Relaxed structures from a DFT study of Se on Mo's site in free-standing monolayer 2H-MoSe2

They can include metastable forms and reference structures, such as a clean host or a free molecule. Learned potentials proposed many of the starting structures, and made any amorphous part.

A slab (Mo35Se73, charge +2), relaxed in r2SCAN+rVV10:
108
Lattice="19.822 0 0 -9.911 17.1663 0 0 0 19" pbc="T T F"
Se 3.286 1.905 7.843
Se 6.614 1.917 7.841
Se 9.916 1.91 7.846
Se -1.652 4.823 7.844
Se 4.958 4.781 7.849
Se 1.675 4.888 7.829
Se -3.309 7.645 7.846
Se 9.908 7.613 7.849
Se 13.209 7.617 7.845
Se -4.95 10.476 7.838
Se -1.647 10.496 7.845
Se 11.561 10.462 7.847
Se -6.582 13.301 7.835
Se -3.282 13.333 7.84
Se 0.005 13.349 7.847
Se 9.906 13.308 7.834
Se -8.059 16.14 7.783
Se -4.867 16.174 7.804
Se -1.628 16.212 7.842
Se 4.87 16.179 7.842
Se 8.037 16.158 7.807
Se 13.223 1.915 7.869
Se 16.561 1.903 7.918
Se 0.027 2.07 7.893
Se 8.26 4.768 7.853
Se 11.562 4.762 7.855
Se 14.863 4.76 7.852
Se 6.608 7.622 7.856
Se 0.002 7.663 7.853
Se 3.312 7.65 7.86
Se 1.652 10.495 7.853
Se 4.947 10.474 7.855
Se 8.254 10.462 7.853
Se 3.287 13.335 7.859
Se 6.573 13.302 7.853
Se 1.642 16.214 7.857
Mo 9.911 0.008 9.511
Mo 4.951 2.87 9.494
Mo 8.264 2.857 9.507
Mo 11.558 2.857 9.517
Mo 14.872 2.87 9.533
Mo 1.643 3.001 9.459
Mo 3.32 5.747 9.523
Mo 6.606 5.718 9.515
Mo 9.911 5.716 9.513
Mo 13.216 5.718 9.512
Mo 16.501 5.747 9.508
Mo -0.001 5.768 9.517
Mo -1.656 8.601 9.511
Mo 1.655 8.601 9.518
Mo 4.963 8.582 9.523
Mo 8.262 8.564 9.515
Mo 11.559 8.564 9.509
Mo 14.857 8.582 9.504
Mo -3.302 11.435 9.504
Mo -0.001 11.449 9.513
Mo 3.301 11.434 9.52
Mo 6.597 11.413 9.516
Mo 9.91 11.415 9.509
Mo 13.223 11.415 9.504
Mo 8.22 14.231 9.51
Mo 11.598 14.235 9.498
Mo -4.934 14.287 9.495
Mo -1.643 14.303 9.505
Mo 1.641 14.303 9.517
Mo 4.932 14.286 9.522
Se 9.907 16.412 9.487
Mo -6.47 17.121 9.484
Mo 6.468 17.119 9.533
Mo -3.284 17.163 9.495
Mo 3.284 17.162 9.525
Mo -1.638 3 9.581
Se 3.266 1.9 11.11
Se 6.602 1.912 11.155
Se 9.906 1.909 11.177
Se 13.208 1.915 11.182
Se 16.534 1.898 11.185
Se -0.025 2.081 11.158
Se 1.653 4.826 11.192
Se 4.961 4.759 11.176
Se 8.261 4.761 11.171
Se 11.561 4.766 11.173
Se 14.862 4.78 11.18
Se -1.678 4.89 11.206
Se 3.309 7.646 11.183
Se 6.614 7.618 11.18
Se 9.913 7.614 11.176
Se 13.212 7.623 11.17
Se -3.315 7.652 11.169
Se -0.003 7.666 11.178
Se -4.951 10.478 11.168
Se -1.654 10.499 11.173
Se 1.646 10.498 11.181
Se 4.95 10.478 11.186
Se 8.261 10.465 11.174
Se 11.565 10.466 11.167
Se -6.58 13.31 11.162
Se -3.29 13.338 11.162
Se 3.282 13.334 11.181
Se 6.583 13.303 11.18
Se 9.915 13.314 11.176
Se -0.006 13.351 11.176
Se 8.064 16.14 11.217
Se -8.053 16.173 11.191
Se -4.873 16.181 11.174
Se -1.643 16.214 11.164
Se 1.629 16.212 11.179
Se 4.867 16.172 11.213

A slab (Mo35Se73, charge +2, net moment 2 μB), relaxed in r2SCAN+rVV10:
108
Lattice="19.822 0 0 -9.911 17.1663 0 0 0 19" pbc="T T F"
Se -1.658 4.845 7.849
Se -6.563 13.293 7.837
Se 6.564 13.293 7.835
Se 9.912 13.305 7.826
Se -8.024 16.142 7.77
Se 8.025 16.14 7.767
Se -4.86 16.181 7.826
Se 1.628 16.208 7.85
Se 4.859 16.18 7.823
Se 3.303 1.925 7.878
Se 6.62 1.918 7.857
Se 9.912 1.912 7.851
Se 13.204 1.917 7.855
Se 16.524 1.922 7.877
Se 1.66 4.845 7.85
Se 4.965 4.782 7.864
Se 8.264 4.771 7.858
Se 11.561 4.771 7.858
Se 14.86 4.78 7.863
Se -3.309 7.642 7.865
Se 3.31 7.643 7.864
Se 6.611 7.625 7.858
Se 9.912 7.619 7.856
Se 13.213 7.624 7.859
Se 0 7.651 7.874
Se -4.944 10.471 7.855
Se -1.648 10.487 7.86
Se 1.647 10.487 7.859
Se 4.945 10.472 7.853
Se 8.256 10.464 7.852
Se 11.568 10.463 7.853
Se -3.281 13.329 7.855
Se -0.001 13.342 7.854
Se 3.279 13.329 7.852
Se -1.63 16.208 7.851
Se 0.002 1.955 8.097
Se 9.913 16.349 9.429
Mo 9.911 0.005 9.514
Mo 4.971 2.873 9.52
Mo 8.269 2.863 9.516
Mo 11.556 2.862 9.516
Mo 14.855 2.871 9.518
Mo -1.693 3.006 9.546
Mo 1.699 3.006 9.547
Mo -3.315 5.745 9.532
Mo 0.001 5.748 9.539
Mo 3.317 5.747 9.532
Mo 6.615 5.726 9.522
Mo 9.912 5.721 9.519
Mo 13.21 5.724 9.522
Mo -1.658 8.594 9.529
Mo 1.659 8.594 9.528
Mo 4.964 8.582 9.523
Mo 8.263 8.571 9.518
Mo 11.561 8.57 9.518
Mo 14.859 8.581 9.524
Mo -3.299 11.432 9.52
Mo 0 11.443 9.522
Mo 3.298 11.432 9.518
Mo 6.596 11.417 9.512
Mo 9.912 11.417 9.506
Mo 13.226 11.416 9.514
Mo -8.203 14.231 9.49
Mo 8.204 14.231 9.488
Mo -4.931 14.285 9.509
Mo -1.642 14.301 9.516
Mo 1.641 14.301 9.515
Mo 4.93 14.284 9.506
Mo -6.465 17.139 9.5
Mo 6.467 17.134 9.497
Mo -3.271 17.163 9.512
Mo 3.271 17.163 9.51
Se 0.002 2.065 11.125
Se 3.32 1.906 11.165
Se 6.624 1.912 11.175
Se 9.912 1.91 11.18
Se 13.202 1.91 11.173
Se 16.507 1.901 11.161
Se 4.973 4.776 11.184
Se 8.266 4.768 11.179
Se 11.558 4.767 11.179
Se 14.852 4.773 11.184
Se -1.669 4.856 11.233
Se 1.671 4.857 11.233
Se -3.315 7.648 11.191
Se 6.616 7.627 11.184
Se 9.912 7.621 11.181
Se 13.208 7.625 11.185
Se 0.001 7.66 11.192
Se 3.317 7.65 11.191
Se -4.951 10.48 11.184
Se -1.65 10.495 11.188
Se 1.65 10.496 11.187
Se 4.951 10.481 11.182
Se 8.26 10.475 11.173
Se 11.562 10.474 11.174
Se -6.58 13.312 11.173
Se -3.288 13.337 11.176
Se 0 13.349 11.181
Se 3.287 13.337 11.174
Se 6.579 13.313 11.171
Se 9.91 13.326 11.16
Se -8.068 16.174 11.173
Se -4.872 16.182 11.188
Se -1.633 16.211 11.178
Se 1.633 16.21 11.177
Se 4.871 16.181 11.184
Se 8.068 16.175 11.172

A slab (Mo35Se73, charge +2, net moment 4 μB), relaxed in r2SCAN+rVV10:
108
Lattice="19.822 0 0 -9.911 17.1663 0 0 0 19" pbc="T T F"
Se 6.615 1.907 7.837
Se 9.911 1.908 7.839
Se 13.207 1.907 7.837
Se -1.655 4.839 7.808
Se 1.655 4.839 7.808
Se 4.963 4.78 7.841
Se 8.264 4.765 7.842
Se 11.558 4.765 7.841
Se 14.859 4.779 7.841
Se -3.311 7.643 7.838
Se 3.311 7.643 7.838
Se 6.609 7.624 7.839
Se 9.911 7.623 7.833
Se 13.212 7.625 7.839
Se 0 7.656 7.839
Se -4.948 10.479 7.834
Se -1.648 10.492 7.837
Se 1.648 10.491 7.838
Se 4.948 10.479 7.834
Se 8.259 10.47 7.84
Se 11.563 10.47 7.84
Se -6.576 13.306 7.837
Se -3.287 13.332 7.836
Se 0 13.347 7.835
Se 3.287 13.332 7.836
Se 6.577 13.306 7.837
Se 9.911 13.323 7.835
Se -8.069 16.16 7.775
Se -4.88 16.181 7.821
Se -1.633 16.204 7.837
Se 1.633 16.204 7.837
Se 4.88 16.181 7.822
Se 8.069 16.159 7.773
Se 3.31 1.917 7.86
Se 16.512 1.916 7.86
Se 0 2.006 7.956
Mo 9.911 0.001 9.501
Mo 4.975 2.874 9.5
Mo 8.259 2.855 9.501
Mo 11.563 2.854 9.5
Mo 14.848 2.874 9.5
Mo -1.702 2.998 9.5
Mo 1.701 2.998 9.5
Mo -3.305 5.743 9.5
Mo 3.305 5.743 9.5
Mo 6.614 5.722 9.5
Mo 9.911 5.727 9.5
Mo 13.208 5.722 9.5
Mo 0 5.753 9.5
Mo -1.658 8.593 9.5
Mo 1.658 8.593 9.5
Mo 4.96 8.586 9.5
Mo 8.263 8.568 9.5
Mo 11.559 8.568 9.5
Mo 14.861 8.586 9.5
Mo -3.299 11.433 9.5
Mo 0 11.448 9.5
Mo 3.299 11.433 9.5
Mo 6.597 11.413 9.5
Mo 9.911 11.424 9.5
Mo 13.225 11.413 9.5
Mo -8.208 14.244 9.5
Mo 8.208 14.245 9.5
Mo -4.929 14.282 9.5
Mo -1.645 14.295 9.5
Mo 1.645 14.295 9.5
Mo 4.929 14.281 9.5
Se 9.912 16.381 9.501
Mo -6.484 17.137 9.5
Mo 6.486 17.136 9.5
Mo -3.27 17.16 9.501
Mo 3.27 17.16 9.501
Se 0 2.004 11.043
Se 3.31 1.917 11.14
Se 16.512 1.916 11.14
Se 6.615 1.907 11.164
Se 9.911 1.909 11.162
Se 13.208 1.907 11.164
Se -1.655 4.839 11.192
Se 1.655 4.839 11.192
Se 4.963 4.78 11.16
Se 8.264 4.765 11.159
Se 11.558 4.765 11.159
Se 14.859 4.78 11.16
Se -3.311 7.643 11.163
Se 3.311 7.643 11.163
Se 6.61 7.624 11.162
Se 9.911 7.623 11.167
Se 13.212 7.625 11.162
Se 0 7.656 11.161
Se -4.948 10.479 11.166
Se -1.648 10.492 11.163
Se 1.648 10.492 11.163
Se 4.948 10.479 11.166
Se 8.259 10.47 11.16
Se 11.563 10.47 11.16
Se -6.576 13.306 11.164
Se -3.287 13.332 11.164
Se 0 13.347 11.165
Se 3.287 13.332 11.165
Se 6.577 13.306 11.163
Se 9.91 13.323 11.164
Se -8.07 16.159 11.225
Se -4.881 16.181 11.18
Se -1.633 16.204 11.164
Se 1.633 16.204 11.164
Se 4.881 16.181 11.179
Se 8.07 16.159 11.227

A slab (Mo35Se73), relaxed in r2SCAN+rVV10:
108
Lattice="19.822 0 0 -9.911 17.1663 0 0 0 19" pbc="T T F"
Se 3.317 1.914 7.847
Se 6.621 1.912 7.842
Se 9.917 1.91 7.842
Se 13.21 1.906 7.841
Se -0.05 2.112 7.794
Se -1.669 4.848 7.832
Se 1.67 4.829 7.83
Se 4.967 4.777 7.842
Se 8.266 4.772 7.841
Se 11.564 4.77 7.841
Se 14.863 4.77 7.845
Se -3.309 7.649 7.835
Se 3.309 7.645 7.838
Se 6.613 7.632 7.842
Se 9.914 7.629 7.841
Se 13.214 7.628 7.841
Se 0.003 7.657 7.838
Se -4.941 10.475 7.835
Se -1.648 10.492 7.838
Se 1.648 10.494 7.837
Se 4.942 10.481 7.835
Se 8.256 10.486 7.841
Se 11.563 10.485 7.845
Se -6.546 13.296 7.832
Se -3.278 13.339 7.838
Se 0.002 13.346 7.837
Se 3.284 13.339 7.837
Se 6.564 13.314 7.836
Se -8.107 16.067 7.794
Se -4.894 16.197 7.83
Se -1.635 16.209 7.838
Se 1.637 16.205 7.835
Se 4.901 16.193 7.836
Se 16.519 1.895 7.858
Se 9.901 13.358 7.858
Se 8.174 16.163 7.87
Mo 6.636 -0.001 9.499
Mo 9.912 -0.001 9.499
Se 0.69 0.398 9.5
Mo 4.972 2.87 9.499
Mo 8.268 2.865 9.499
Mo 11.565 2.864 9.499
Mo 14.861 2.857 9.499
Mo -1.701 2.968 9.5
Mo 1.661 2.96 9.5
Mo 3.317 5.746 9.499
Mo 6.616 5.726 9.499
Mo 9.915 5.724 9.499
Mo 13.213 5.724 9.499
Mo -3.316 5.76 9.499
Mo 0.007 5.762 9.499
Mo -4.954 8.584 9.499
Mo -1.654 8.594 9.499
Mo 1.655 8.595 9.499
Mo 4.956 8.583 9.499
Mo 8.263 8.582 9.499
Mo 11.565 8.58 9.499
Mo -6.58 11.414 9.499
Mo -3.295 11.436 9.499
Mo -0.001 11.443 9.499
Mo 3.293 11.437 9.499
Mo 6.584 11.415 9.499
Mo 9.905 11.44 9.499
Mo -8.191 14.208 9.499
Mo -4.917 14.291 9.499
Mo -1.639 14.301 9.499
Mo 1.641 14.299 9.499
Mo 4.92 14.284 9.499
Mo 8.192 14.282 9.498
Mo -6.516 17.124 9.5
Mo 6.554 17.118 9.498
Mo 3.268 17.16 9.499
Se 16.519 1.894 11.14
Se 9.9 13.358 11.14
Se 8.176 16.164 11.124
Se 3.317 1.915 11.152
Se 6.621 1.913 11.156
Se 9.917 1.91 11.156
Se 13.21 1.905 11.157
Se -0.049 2.113 11.206
Se -1.669 4.848 11.167
Se 1.67 4.829 11.169
Se 4.967 4.777 11.156
Se 8.266 4.772 11.157
Se 11.564 4.77 11.157
Se 14.862 4.77 11.154
Se -3.309 7.649 11.163
Se 3.31 7.645 11.16
Se 6.613 7.632 11.156
Se 9.914 7.629 11.157
Se 13.214 7.628 11.157
Se 0.003 7.657 11.161
Se -4.941 10.475 11.163
Se -1.648 10.492 11.161
Se 1.648 10.494 11.161
Se 4.942 10.481 11.162
Se 8.256 10.486 11.157
Se 11.563 10.485 11.153
Se -6.546 13.296 11.167
Se -3.278 13.339 11.161
Se 0.002 13.346 11.161
Se 3.284 13.34 11.161
Se 6.565 13.314 11.161
Se -8.106 16.066 11.206
Se -4.893 16.197 11.169
Se -1.635 16.209 11.16
Se 1.637 16.205 11.162
Se 4.902 16.193 11.161

A slab (Mo35Se73, net moment 2 μB), relaxed in r2SCAN+rVV10:
108
Lattice="19.822 0 0 -9.911 17.1663 0 0 0 19" pbc="T T F"
Se 3.322 1.917 7.839
Se 6.623 1.914 7.842
Se 9.919 1.911 7.842
Se 13.217 1.906 7.842
Se -0.04 2.085 7.773
Se -1.658 4.845 7.814
Se 1.669 4.811 7.841
Se 4.97 4.778 7.842
Se 8.27 4.774 7.841
Se 11.57 4.771 7.843
Se 14.87 4.767 7.844
Se -3.307 7.644 7.839
Se 3.309 7.64 7.838
Se 6.615 7.633 7.842
Se 9.917 7.633 7.843
Se 13.217 7.63 7.841
Se 0.005 7.653 7.839
Se -4.944 10.479 7.839
Se -1.65 10.491 7.838
Se 1.646 10.49 7.838
Se 4.942 10.478 7.838
Se 8.26 10.492 7.842
Se 11.564 10.493 7.844
Se -6.543 13.307 7.814
Se -3.281 13.343 7.839
Se -0.003 13.345 7.838
Se 3.276 13.335 7.838
Se 6.553 13.311 7.832
Se -8.125 16.088 7.774
Se 8.13 16.138 7.828
Se -4.909 16.205 7.841
Se -1.64 16.211 7.838
Se 1.635 16.206 7.838
Se 4.893 16.184 7.832
Se 16.535 1.879 7.87
Se 9.895 13.379 7.87
Mo 6.634 0.002 9.5
Mo 9.908 0.001 9.5
Se 0.62 0.357 9.501
Mo 1.674 2.926 9.5
Mo 4.972 2.87 9.5
Mo 8.27 2.868 9.5
Mo 11.568 2.863 9.5
Mo 14.867 2.859 9.5
Mo -1.677 2.995 9.5
Mo -3.305 5.747 9.5
Mo 3.32 5.743 9.5
Mo 6.62 5.727 9.5
Mo 9.919 5.726 9.5
Mo 13.22 5.725 9.5
Mo 0.004 5.755 9.5
Mo -4.954 8.583 9.5
Mo -1.652 8.593 9.5
Mo 1.656 8.591 9.5
Mo 4.956 8.58 9.5
Mo 8.264 8.586 9.5
Mo 11.569 8.585 9.5
Mo -6.586 11.43 9.5
Mo -3.295 11.438 9.5
Mo -0.004 11.441 9.5
Mo 3.29 11.433 9.5
Mo 6.585 11.418 9.5
Mo 9.91 11.444 9.5
Mo -8.156 14.215 9.5
Mo -4.925 14.291 9.5
Mo -1.643 14.304 9.5
Mo 1.636 14.298 9.5
Mo 4.914 14.281 9.5
Mo 8.163 14.27 9.501
Mo 6.529 17.099 9.499
Mo -6.538 17.153 9.5
Mo 3.27 17.159 9.5
Se 16.535 1.879 11.129
Se 9.896 13.379 11.13
Se 3.322 1.918 11.161
Se 6.623 1.914 11.157
Se 9.919 1.911 11.157
Se 13.217 1.906 11.158
Se -0.04 2.085 11.227
Se -1.658 4.845 11.186
Se 1.669 4.811 11.159
Se 4.97 4.778 11.157
Se 8.27 4.774 11.158
Se 11.57 4.771 11.156
Se 14.87 4.767 11.156
Se -3.307 7.644 11.16
Se 3.309 7.64 11.162
Se 6.615 7.633 11.157
Se 9.917 7.633 11.156
Se 13.217 7.63 11.158
Se 0.005 7.653 11.161
Se -4.944 10.479 11.16
Se -1.65 10.491 11.162
Se 1.646 10.49 11.161
Se 4.942 10.478 11.161
Se 8.26 10.492 11.158
Se 11.564 10.493 11.156
Se -6.543 13.307 11.186
Se -3.281 13.343 11.161
Se -0.003 13.345 11.161
Se 3.276 13.335 11.162
Se 6.552 13.311 11.168
Se -8.124 16.088 11.226
Se 8.131 16.137 11.172
Se -4.909 16.205 11.159
Se -1.639 16.211 11.162
Se 1.635 16.206 11.161
Se 4.894 16.185 11.168

A slab (Mo35Se73, charge +1, net moment 1 μB), relaxed in r2SCAN+rVV10:
108
Lattice="19.822 0 0 -9.911 17.1663 0 0 0 19" pbc="T T F"
Se 3.331 1.923 7.833
Se 6.628 1.917 7.839
Se 9.92 1.913 7.838
Se 13.214 1.907 7.836
Se -0.045 2.109 7.793
Se 1.676 4.818 7.834
Se 4.975 4.781 7.838
Se 8.272 4.775 7.836
Se 11.568 4.771 7.838
Se 14.864 4.767 7.841
Se -1.664 4.854 7.82
Se -3.31 7.646 7.836
Se 3.312 7.642 7.834
Se 6.617 7.633 7.838
Se 9.917 7.631 7.839
Se 13.214 7.629 7.836
Se 0.005 7.654 7.837
Se -4.945 10.477 7.836
Se -1.65 10.492 7.835
Se 1.646 10.491 7.835
Se 4.942 10.477 7.834
Se 8.259 10.488 7.836
Se 11.561 10.488 7.841
Se -6.54 13.298 7.82
Se -3.281 13.344 7.837
Se -0.003 13.347 7.835
Se 3.277 13.336 7.834
Se 6.55 13.303 7.825
Se -8.109 16.072 7.795
Se 8.131 16.137 7.843
Se -4.901 16.208 7.834
Se -1.637 16.213 7.834
Se 1.633 16.208 7.834
Se 4.884 16.186 7.825
Se 16.535 1.889 7.863
Se 9.903 13.372 7.863
Mo 6.636 0.005 9.498
Mo 9.909 0.003 9.497
Se 0.649 0.375 9.504
Mo 1.687 2.937 9.498
Mo 4.978 2.874 9.497
Mo 8.273 2.87 9.497
Mo 11.569 2.864 9.497
Mo 14.864 2.855 9.497
Mo -1.681 2.989 9.498
Mo -3.311 5.749 9.498
Mo 3.323 5.745 9.497
Mo 6.623 5.729 9.497
Mo 9.918 5.725 9.497
Mo 13.217 5.726 9.497
Mo 0.006 5.754 9.498
Mo -1.654 8.592 9.498
Mo 1.658 8.591 9.497
Mo 4.958 8.58 9.497
Mo 8.265 8.585 9.497
Mo 11.568 8.582 9.497
Mo 14.864 8.582 9.498
Mo -6.588 11.424 9.498
Mo -3.297 11.438 9.498
Mo -0.003 11.442 9.497
Mo 3.292 11.434 9.497
Mo 6.589 11.415 9.496
Mo 9.905 11.443 9.497
Mo -8.164 14.213 9.499
Mo -4.926 14.295 9.498
Mo -1.642 14.306 9.498
Mo 1.637 14.3 9.497
Mo 4.916 14.282 9.496
Mo 8.159 14.271 9.496
Mo 6.529 17.094 9.494
Mo -6.524 17.158 9.499
Mo 3.269 17.164 9.497
Se 16.534 1.888 11.13
Se 9.902 13.372 11.132
Se 8.136 16.139 11.141
Se 3.332 1.924 11.164
Se 6.628 1.918 11.156
Se 9.92 1.913 11.156
Se 13.213 1.907 11.158
Se -0.045 2.112 11.207
Se 1.676 4.819 11.162
Se 4.976 4.781 11.156
Se 8.272 4.775 11.158
Se 11.568 4.771 11.155
Se 14.864 4.766 11.154
Se -1.664 4.855 11.177
Se -3.31 7.646 11.16
Se 3.312 7.643 11.16
Se 6.617 7.633 11.156
Se 9.916 7.631 11.156
Se 13.214 7.628 11.159
Se 0.005 7.654 11.158
Se -4.944 10.476 11.16
Se -1.649 10.492 11.16
Se 1.647 10.491 11.159
Se 4.943 10.477 11.159
Se 8.258 10.488 11.158
Se 11.56 10.488 11.154
Se -6.54 13.298 11.178
Se -3.28 13.343 11.159
Se -0.002 13.347 11.159
Se 3.278 13.336 11.159
Se 6.55 13.303 11.167
Se -8.106 16.071 11.206
Se -4.9 16.208 11.163
Se -1.637 16.213 11.161
Se 1.634 16.208 11.16
Se 4.887 16.186 11.167

A slab (Mo35Se73, charge +1, net moment 3 μB), relaxed in r2SCAN+rVV10:
108
Lattice="19.822 0 0 -9.911 17.1663 0 0 0 19" pbc="T T F"
Se 3.328 1.92 7.836
Se 6.624 1.915 7.838
Se 9.913 1.912 7.837
Se 13.205 1.91 7.841
Se -0.05 2.1 7.771
Se -1.663 4.847 7.817
Se 1.672 4.816 7.837
Se 4.971 4.778 7.838
Se 8.268 4.773 7.837
Se 11.564 4.771 7.84
Se 14.86 4.777 7.84
Se -3.307 7.646 7.837
Se 3.311 7.642 7.835
Se 6.613 7.628 7.837
Se 9.915 7.628 7.839
Se 13.215 7.629 7.838
Se 0.005 7.653 7.837
Se -4.943 10.479 7.837
Se -1.647 10.493 7.836
Se 1.649 10.492 7.836
Se 4.947 10.477 7.836
Se 8.257 10.48 7.84
Se 11.568 10.48 7.84
Se -6.545 13.303 7.817
Se -3.28 13.343 7.837
Se 0 13.348 7.836
Se 3.283 13.339 7.84
Se 6.549 13.311 7.806
Se -8.116 16.073 7.773
Se -4.902 16.205 7.837
Se -1.636 16.212 7.835
Se 1.637 16.211 7.836
Se 4.891 16.181 7.806
Se 16.51 1.905 7.859
Se 9.906 13.344 7.858
Se 8.174 16.163 7.95
Mo 6.637 0.003 9.498
Mo 9.91 0.005 9.498
Se 0.68 0.394 9.504
Mo 1.677 2.933 9.499
Mo 4.974 2.872 9.498
Mo 8.268 2.868 9.498
Mo 11.559 2.863 9.498
Mo 14.853 2.871 9.498
Mo -1.693 2.988 9.499
Mo -3.311 5.749 9.499
Mo 3.322 5.745 9.498
Mo 6.618 5.725 9.498
Mo 9.914 5.723 9.498
Mo 13.214 5.727 9.498
Mo 0.005 5.754 9.499
Mo -4.955 8.583 9.499
Mo -1.651 8.593 9.498
Mo 1.658 8.592 9.498
Mo 4.96 8.579 9.498
Mo 8.26 8.578 9.498
Mo 11.567 8.579 9.498
Mo -6.587 11.424 9.499
Mo -3.294 11.439 9.499
Mo 0.001 11.444 9.498
Mo 3.297 11.433 9.497
Mo 6.59 11.429 9.497
Mo 9.913 11.426 9.498
Mo -8.17 14.205 9.499
Mo 8.162 14.197 9.496
Mo -4.925 14.293 9.499
Mo -1.64 14.305 9.498
Mo 1.639 14.304 9.498
Mo 4.934 14.292 9.497
Mo 6.465 17.135 9.497
Mo -6.53 17.151 9.499
Mo 3.282 17.158 9.497
Se 8.175 16.163 11.042
Se 16.51 1.904 11.137
Se 9.904 13.345 11.137
Se 3.329 1.921 11.161
Se 6.624 1.915 11.157
Se 9.913 1.912 11.159
Se 13.205 1.909 11.155
Se -0.049 2.102 11.229
Se -1.662 4.847 11.18
Se 1.673 4.817 11.16
Se 4.971 4.778 11.157
Se 8.268 4.773 11.158
Se 11.563 4.771 11.156
Se 14.86 4.777 11.157
Se -3.307 7.646 11.16
Se 3.311 7.642 11.161
Se 6.613 7.628 11.158
Se 9.914 7.628 11.156
Se 13.215 7.629 11.159
Se 0.006 7.654 11.16
Se -4.942 10.479 11.16
Se -1.647 10.493 11.16
Se 1.65 10.492 11.16
Se 4.947 10.478 11.159
Se 8.257 10.48 11.155
Se 11.567 10.48 11.157
Se -6.545 13.303 11.181
Se -3.279 13.343 11.16
Se 0.001 13.348 11.16
Se 3.283 13.339 11.155
Se 6.549 13.311 11.188
Se -8.114 16.073 11.227
Se -4.901 16.205 11.161
Se -1.636 16.212 11.161
Se 1.637 16.211 11.159
Se 4.892 16.181 11.188

A slab (Mo35Se73, charge +1, net moment 1 μB), relaxed in HSE06:
108
Lattice="19.6876 0 0 -9.8438 17.05 0 0 0 19" pbc="T T F"
Se 3.31 1.91 7.838
Se 6.583 1.903 7.846
Se 9.85 1.899 7.845
Se 13.12 1.893 7.843
Se -0.043 2.095 7.804
Se 4.94 4.748 7.846
Se 8.214 4.742 7.843
Se 11.487 4.739 7.845
Se 14.761 4.734 7.849
Se -1.655 4.823 7.825
Se 1.663 4.785 7.84
Se -3.289 7.594 7.842
Se 0.003 7.601 7.844
Se 3.287 7.59 7.841
Se 6.57 7.581 7.845
Se 9.847 7.578 7.845
Se 13.123 7.576 7.843
Se -4.912 10.405 7.842
Se -1.641 10.419 7.842
Se 1.633 10.419 7.842
Se 4.906 10.404 7.841
Se 8.199 10.415 7.842
Se 11.481 10.415 7.849
Se -6.496 13.207 7.826
Se 3.252 13.244 7.841
Se 6.501 13.211 7.831
Se -3.26 13.252 7.844
Se -0.004 13.254 7.842
Se -8.052 15.966 7.804
Se -4.867 16.097 7.84
Se -1.627 16.101 7.841
Se 1.62 16.096 7.842
Se 4.847 16.074 7.831
Se 16.42 1.879 7.871
Se 9.837 13.278 7.87
Se 8.072 16.028 7.857
Mo 6.591 0.003 9.497
Mo 9.84 0.002 9.497
Se 0.646 0.37 9.503
Mo 11.488 2.844 9.497
Mo 14.757 2.835 9.497
Mo 1.678 2.917 9.498
Mo 4.943 2.853 9.497
Mo 8.215 2.85 9.497
Mo -1.67 2.973 9.498
Mo -3.29 5.711 9.498
Mo 0.004 5.714 9.498
Mo 3.298 5.705 9.497
Mo 6.576 5.689 9.497
Mo 9.849 5.686 9.497
Mo 13.125 5.686 9.497
Mo -1.644 8.533 9.498
Mo 1.644 8.532 9.497
Mo 4.921 8.52 9.497
Mo 8.207 8.526 9.497
Mo 11.487 8.523 9.497
Mo 14.762 8.523 9.498
Mo -6.543 11.346 9.498
Mo 6.54 11.335 9.496
Mo -3.276 11.359 9.498
Mo -0.005 11.363 9.497
Mo 3.267 11.356 9.497
Mo 9.834 11.362 9.497
Mo -8.106 14.117 9.498
Mo -4.894 14.197 9.498
Mo -1.632 14.208 9.498
Mo 1.624 14.201 9.497
Mo 4.878 14.183 9.496
Mo 8.099 14.167 9.495
Mo -6.477 17.044 9.499
Mo 3.243 17.046 9.497
Mo 6.474 16.977 9.495
Se 6.583 1.904 11.149
Se 9.851 1.899 11.149
Se 16.419 1.878 11.122
Se 4.94 4.749 11.149
Se 11.487 4.739 11.149
Se 14.76 4.734 11.146
Se 6.57 7.581 11.148
Se 9.847 7.578 11.149
Se 11.48 10.415 11.146
Se 9.835 13.278 11.123
Se 8.078 16.03 11.127
Se 3.312 1.912 11.158
Se 13.12 1.893 11.151
Se -0.043 2.098 11.195
Se 8.214 4.742 11.151
Se -1.655 4.823 11.17
Se 1.663 4.786 11.155
Se -3.289 7.594 11.153
Se 0.003 7.601 11.151
Se 3.287 7.59 11.153
Se 13.122 7.576 11.151
Se -4.912 10.404 11.153
Se -1.64 10.419 11.153
Se 1.633 10.419 11.152
Se 4.906 10.404 11.152
Se 8.199 10.415 11.151
Se -6.496 13.207 11.171
Se 3.252 13.244 11.153
Se 6.502 13.212 11.161
Se -3.26 13.252 11.151
Se -0.004 13.254 11.152
Se -8.048 15.966 11.196
Se -4.866 16.097 11.156
Se -1.627 16.101 11.154
Se 1.62 16.096 11.153
Se 4.848 16.074 11.161
